Relaxed surfaces of Zr6Ni7Sn6 (P-4m2)

Miller indices refer to the conventional cell with roughly a = 4.3 Å, c = 18.5 Å. A slab's termination, or an adsorbate's site, needn't be the most stable one. Unless it was free, the lattice is the bulk crystal's, which may come from another functional.

A (001) slab (7 Ni, 6 Sn and 6 Zr atoms), relaxed in r2SCAN with the first 9 atoms held:
19
Lattice="4.3356 0 0 0 4.3356 0 0 0 31.9697" pbc="T T F"
Sn 2.168 0 12.047
Zr 0 2.168 12.06
Ni 2.168 2.168 13.58
Zr 2.168 0 15.1
Sn 0 2.168 15.113
Ni 0 0 16.633
Sn 2.168 0 18.142
Zr 0 2.168 18.171
Ni 2.168 2.168 19.66
Ni 2.168 2.168 7.686
Sn 0 2.168 8.935
Zr 2.168 0 9.054
Ni 0 0 10.546
Zr 2.168 0 21.188
Sn 0 2.168 21.243
Ni 0 0 22.793
Ni 2.168 2.168 22.948
Zr 0 2.168 24.411
Sn 2.168 0 24.467

A (100) slab (21 Ni, 18 Sn and 18 Zr atoms), relaxed in r2SCAN with the first 19 atoms held:
57
Lattice="4.3356 0 0 0 18.4941 0 0 0 25.839" pbc="T T F"
Ni 2.168 0 11.836
Sn 0 1.579 11.836
Ni 2.168 3.167 11.836
Zr 0 4.656 11.836
Sn 0 7.714 11.836
Ni 2.168 9.247 11.836
Zr 0 10.767 11.836
Sn 0 13.809 11.836
Ni 2.168 15.327 11.836
Zr 0 16.851 11.836
Ni 0 0 14.003
Zr 2.168 1.643 14.003
Sn 2.168 4.685 14.003
Ni 0 6.194 14.003
Zr 2.168 7.727 14.003
Sn 2.168 10.78 14.003
Ni 0 12.3 14.003
Zr 2.168 13.838 14.003
Sn 2.168 16.915 14.003
Sn 0 1.586 7.319
Sn 0 7.714 7.377
Sn 0 13.869 7.394
Zr 0 16.938 7.507
Ni 2.168 0.051 7.573
Ni 2.168 3.086 7.595
Zr 0 4.67 7.561
Zr 0 10.769 7.605
Ni 2.168 15.441 7.644
Ni 2.168 9.268 7.672
Ni 0 6.145 9.649
Zr 2.168 7.735 9.641
Ni 0 12.289 9.649
Zr 2.168 13.864 9.638
Ni 0 18.491 9.647
Zr 2.168 1.629 9.668
Sn 2.168 4.67 9.666
Sn 2.168 10.814 9.702
Sn 2.168 16.942 9.695
Sn 0 1.635 16.149
Sn 0 7.75 16.135
Sn 0 13.841 16.136
Ni 2.168 3.11 16.204
Zr 0 4.682 16.2
Ni 2.168 9.223 16.173
Zr 0 10.79 16.189
Ni 2.168 15.314 16.19
Zr 0 16.869 16.181
Ni 2.168 0.061 16.27
Ni 0 0.057 18.111
Ni 0 6.22 18.172
Zr 2.168 7.721 18.237
Ni 0 12.336 18.176
Zr 2.168 13.829 18.245
Zr 2.168 1.606 18.341
Sn 2.168 4.694 18.448
Sn 2.168 10.796 18.432
Sn 2.168 16.97 18.454

A (103) slab (21 Ni, 18 Sn and 18 Zr atoms), relaxed in r2SCAN with the first 19 atoms held:
57
Lattice="4.3356 0 0 0 22.6099 0 0 0 24.8109" pbc="T T F"
Ni 2.168 18.869 11.046
Sn 0 5.063 11.938
Sn 2.168 8.817 11.928
Sn 0 12.543 11.898
Sn 2.168 16.33 11.911
Sn 2.168 1.338 11.968
Sn 0 20.16 11.955
Ni 0 2.572 12.837
Ni 2.168 6.317 12.82
Ni 0 10.061 12.803
Ni 2.168 13.784 12.771
Ni 0 17.622 12.82
Ni 2.168 21.459 12.868
Zr 0 15.031 13.648
Zr 0 0.067 13.725
Zr 2.168 3.826 13.718
Zr 0 7.56 13.694
Zr 2.168 11.319 13.687
Zr 2.168 18.965 13.765
Ni 2.168 21.414 7.865
Sn 0 0.068 8.374
Sn 2.168 18.899 8.368
Sn 0 15.071 8.542
Sn 2.168 3.807 8.592
Sn 0 7.542 8.601
Sn 2.168 11.314 8.59
Ni 2.168 1.298 9.238
Ni 2.168 16.338 9.216
Ni 0 20.198 9.223
Ni 0 5.036 9.312
Ni 2.168 8.801 9.29
Ni 0 12.574 9.273
Zr 0 2.516 10.144
Zr 0 10.054 10.129
Zr 2.168 13.838 10.111
Zr 0 17.604 10.05
Zr 2.168 6.301 10.153
Zr 2.168 21.468 10.245
Ni 2.168 16.393 14.712
Sn 0 10.073 15.449
Sn 0 2.576 15.481
Sn 2.168 6.331 15.468
Sn 2.168 13.82 15.452
Sn 0 17.666 15.519
Sn 2.168 21.449 15.518
Ni 0 0.085 16.431
Ni 2.168 3.832 16.414
Ni 0 7.58 16.399
Ni 2.168 11.319 16.395
Ni 0 15.097 16.392
Ni 2.168 18.944 16.488
Zr 0 5.085 17.137
Zr 2.168 8.834 17.124
Zr 0 12.588 17.102
Zr 2.168 1.342 17.158
Zr 2.168 16.365 17.216
Zr 0 20.173 17.159

A (101) slab (21 Ni, 18 Sn and 18 Zr atoms), relaxed in r2SCAN with the first 19 atoms held:
57
Lattice="4.3356 0 0 0 18.9955 0 0 0 26.9971" pbc="T T F"
Sn 2.168 2.582 11.749
Sn 0 11.96 11.721
Ni 0 4.052 12.094
Ni 2.168 13.438 12.068
Zr 2.168 5.544 12.443
Zr 0 14.922 12.416
Ni 2.168 16.522 12.79
Sn 2.168 8.516 13.14
Sn 0 18.059 13.151
Ni 2.168 0.609 13.513
Ni 0 9.996 13.487
Zr 2.168 11.493 13.838
Zr 0 2.059 13.853
Sn 2.168 14.489 14.541
Sn 0 5.037 14.551
Ni 2.168 6.529 14.901
Ni 0 16.027 14.901
Zr 0 8.009 15.248
Zr 2.168 17.626 15.276
Sn 2.168 3.726 7.677
Sn 0 13.194 7.716
Ni 0 5.056 8.049
Ni 2.168 14.571 8.026
Zr 0 16.112 8.184
Zr 2.168 6.612 8.332
Ni 2.168 17.549 8.667
Sn 0 0.097 8.773
Sn 2.168 9.543 8.817
Ni 2.168 1.558 9.242
Ni 0 11.037 9.254
Zr 0 3.024 9.61
Zr 2.168 12.447 9.597
Sn 2.168 15.499 10.349
Sn 0 6.047 10.377
Ni 2.168 7.513 10.685
Ni 0 17.048 10.662
Zr 0 9.025 10.983
Zr 2.168 18.63 11.039
Sn 2.168 1.581 15.994
Sn 0 10.962 15.959
Ni 0 3.027 16.319
Ni 2.168 12.432 16.317
Zr 0 13.927 16.637
Zr 2.168 4.566 16.666
Ni 2.168 15.561 17.109
Sn 2.168 7.602 17.316
Sn 0 17.163 17.353
Ni 0 9.034 17.739
Ni 2.168 18.608 17.779
Zr 0 1.108 18.088
Zr 2.168 10.536 18.071
Sn 0 4.049 18.862
Ni 2.168 5.627 18.947
Sn 2.168 13.532 18.888
Ni 0 15.151 18.894
Zr 0 7.001 19.283
Zr 2.168 16.562 19.396
